Relaxed structures: Fm-3m LiI(110) on I-42d CuGaS2(110)

3 cells of LiI(110) on 2 of CuGaS2(110), with [1-1-2] along [1-10]; the film is strained by +2.6% and +1.2% in the plane and −0.9% along its normal. The learned potential PET-MAD placed the film on the substrate, for up to three pairs of terminations. DFT then relaxed up to 6 Å on each side of the interface, with the rest of the substrate held and the rest of the film rigid, and the same atoms of each slab alone.

The interface (24 Cu, 24 Ga, 27 I, 27 Li and 48 S atoms), relaxed in r2SCAN+rVV10:
150
Lattice="4.3727 6.0972 0 -8.5019 6.0972 0 0 0 53.76" pbc="T T F"
S -3.189 2.337 6.801
S -5.254 8.434 6.801
S -7.486 5.406 7.126
S -1.048 5.406 7.126
Ga -5.573 6.471 7.646
Ga 0.864 6.471 7.646
Cu -1.369 3.237 7.655
Cu -3.434 9.334 7.655
Cu -6.149 8.968 8.823
Cu 0.289 8.968 8.823
S 0.088 2.283 9.034
S -4.242 5.25 9.001
S 2.195 5.25 9.001
Ga -2.126 6.092 8.998
Ga 4.312 6.092 8.998
S -1.976 8.38 9.034
S -3.174 2.287 10.867
Ga -1.013 3.061 10.877
S -7.455 5.346 10.885
S -1.018 5.346 10.885
Cu -5.294 6.093 10.863
Cu 1.143 6.093 10.863
S -5.239 8.384 10.867
Ga -3.078 9.158 10.877
Cu 0 0 12.753
S 0.029 2.285 12.755
Ga -4.251 3.049 12.753
Ga 2.186 3.049 12.753
S -4.22 5.337 12.752
S 2.218 5.337 12.752
Cu -2.065 6.097 12.753
S -2.035 8.382 12.755
S -3.187 2.288 14.631
Cu -1.032 3.049 14.629
S -1.003 5.334 14.628
Ga -5.283 6.097 14.629
Ga 1.154 6.097 14.629
S -5.252 8.385 14.631
Cu -3.097 9.146 14.629
S -3.067 11.431 14.628
Ga 0 0 16.505
S 0.031 2.288 16.503
Cu -4.251 3.049 16.505
Cu 2.186 3.049 16.505
S -4.221 5.334 16.507
S 2.216 5.334 16.507
Ga -2.065 6.097 16.505
S -2.033 8.385 16.503
Ga -1.032 3.049 18.381
S -7.438 5.337 18.383
S -1.001 5.337 18.383
Cu -5.283 6.097 18.381
Cu 1.154 6.097 18.381
S -5.254 8.382 18.379
S 1.183 8.382 18.379
Ga -3.097 9.146 18.381
Cu 0 0 20.257
S 0.029 2.285 20.258
Ga -4.251 3.049 20.257
Ga 2.186 3.049 20.257
S -4.22 5.337 20.255
S 2.218 5.337 20.255
Cu -2.065 6.097 20.257
S -2.035 8.382 20.258
S -3.187 2.288 22.134
Cu -1.032 3.049 22.132
S -1.003 5.334 22.131
Ga -5.283 6.097 22.132
Ga 1.154 6.097 22.132
S -5.252 8.385 22.134
Cu -3.097 9.146 22.132
S -3.067 11.431 22.131
S 0.056 2.291 23.962
Cu -4.274 3.07 23.993
S 2.229 5.343 24.035
S -4.223 5.354 24.042
Ga -8.483 6.107 24.009
Ga -2.062 6.117 23.991
S -2.044 8.396 23.964
Cu -6.288 9.147 24.048
Ga -1.067 3.048 25.804
S -0.959 5.335 25.839
S -7.369 5.345 25.88
S -5.251 8.366 25.944
S 1.159 8.378 25.855
Ga -3.092 9.154 25.856
Cu 1.247 6.086 26.003
Cu -5.154 6.075 26.052
Cu -2.487 6.176 27.225
Cu 3.972 6.208 27.24
S -2.006 8.331 27.65
S -0.118 2.293 27.681
Ga -4.27 3.104 27.695
Ga 1.985 3.126 27.657
S 2.114 5.316 27.976
S -4.324 5.33 28.083
I -2.993 2.393 29.986
Li -6.012 5.357 29.961
Li -2.795 6.202 30.222
I -6.303 8.205 30.207
Li 1.734 5.721 30.312
I -2.506 8.923 30.889
I -0.483 5.348 32.039
I 3.768 5.76 32.341
Li -0.335 2.529 32.425
Li -0.281 8.842 32.429
I -4.555 5.635 32.501
Li -4.595 8.886 32.586
I -2.591 2.537 34.441
Li 1.793 5.659 34.446
I 1.719 2.589 34.452
Li -6.803 5.585 34.484
Li -2.471 5.652 34.495
I -2.469 8.67 34.684
Li -0.407 2.569 36.588
I -4.658 5.618 36.588
I -0.366 5.618 36.588
I 3.925 5.618 36.588
Li -4.617 8.667 36.588
Li -0.326 8.667 36.588
I -2.553 2.57 38.68
I 1.739 2.57 38.68
Li -6.803 5.618 38.68
Li -2.512 5.618 38.68
Li 1.78 5.618 38.68
I -2.471 8.667 38.68
Li -0.407 2.569 40.772
I -4.658 5.618 40.772
I -0.366 5.618 40.772
I 3.925 5.618 40.772
Li -4.617 8.667 40.772
Li -0.326 8.667 40.772
I -2.554 2.565 42.832
I 1.737 2.565 42.832
Li -6.797 5.608 42.751
Li -2.506 5.608 42.751
Li 1.786 5.608 42.751
I -2.473 8.662 42.832
I -4.654 5.613 44.87
I -0.363 5.613 44.87
I 3.929 5.613 44.87
Li -0.4 2.575 45.145
Li -4.61 8.672 45.145
Li -0.319 8.672 45.145
Li -6.799 5.633 46.609
Li -2.507 5.633 46.609
Li 1.784 5.633 46.609
I -2.548 2.579 47.032
I 1.743 2.579 47.032
I -2.467 8.676 47.032

The strained slab of Fm-3m LiI(110) alone (27 I and 27 Li atoms), relaxed in r2SCAN+rVV10:
54
Lattice="4.3727 6.0972 0 -8.5019 6.0972 0 0 0 30.24" pbc="T T F"
I 1.751 2.455 6.748
I -2.524 2.695 6.79
I -2.45 8.666 6.796
Li -6.793 5.776 7.224
Li -2.505 5.821 7.236
Li 1.8 6.082 7.268
Li -4.646 8.683 8.636
Li -0.326 2.604 8.667
Li -0.309 8.746 8.696
I -0.327 5.632 8.931
I 3.915 5.588 8.934
I -4.649 5.613 8.973
I -2.537 2.578 10.986
I 1.743 2.569 10.984
I -2.463 8.677 10.997
Li -6.79 5.645 11.083
Li -2.497 5.684 11.075
Li 1.798 5.673 11.072
Li -0.394 2.578 13.048
I -4.645 5.627 13.048
I -0.353 5.627 13.048
I 3.938 5.627 13.048
Li -4.604 8.676 13.048
Li -0.313 8.676 13.048
I -2.54 2.578 15.14
I 1.752 2.578 15.14
Li -6.791 5.627 15.14
Li -2.499 5.627 15.14
Li 1.792 5.627 15.14
I -2.458 8.676 15.14
Li -0.394 2.578 17.232
I -4.645 5.627 17.232
I -0.353 5.627 17.232
I 3.938 5.627 17.232
Li -4.604 8.676 17.232
Li -0.313 8.676 17.232
Li -6.784 5.617 19.211
Li -2.493 5.617 19.211
Li 1.799 5.617 19.211
I -2.541 2.574 19.292
I 1.75 2.574 19.292
I -2.46 8.671 19.292
I -4.641 5.622 21.33
I -0.35 5.622 21.33
I 3.942 5.622 21.33
Li -0.387 2.584 21.605
Li -4.597 8.681 21.605
Li -0.306 8.681 21.605
Li -6.786 5.642 23.069
Li -2.494 5.642 23.069
Li 1.797 5.642 23.069
I -2.535 2.588 23.492
I 1.756 2.588 23.492
I -2.454 8.685 23.492
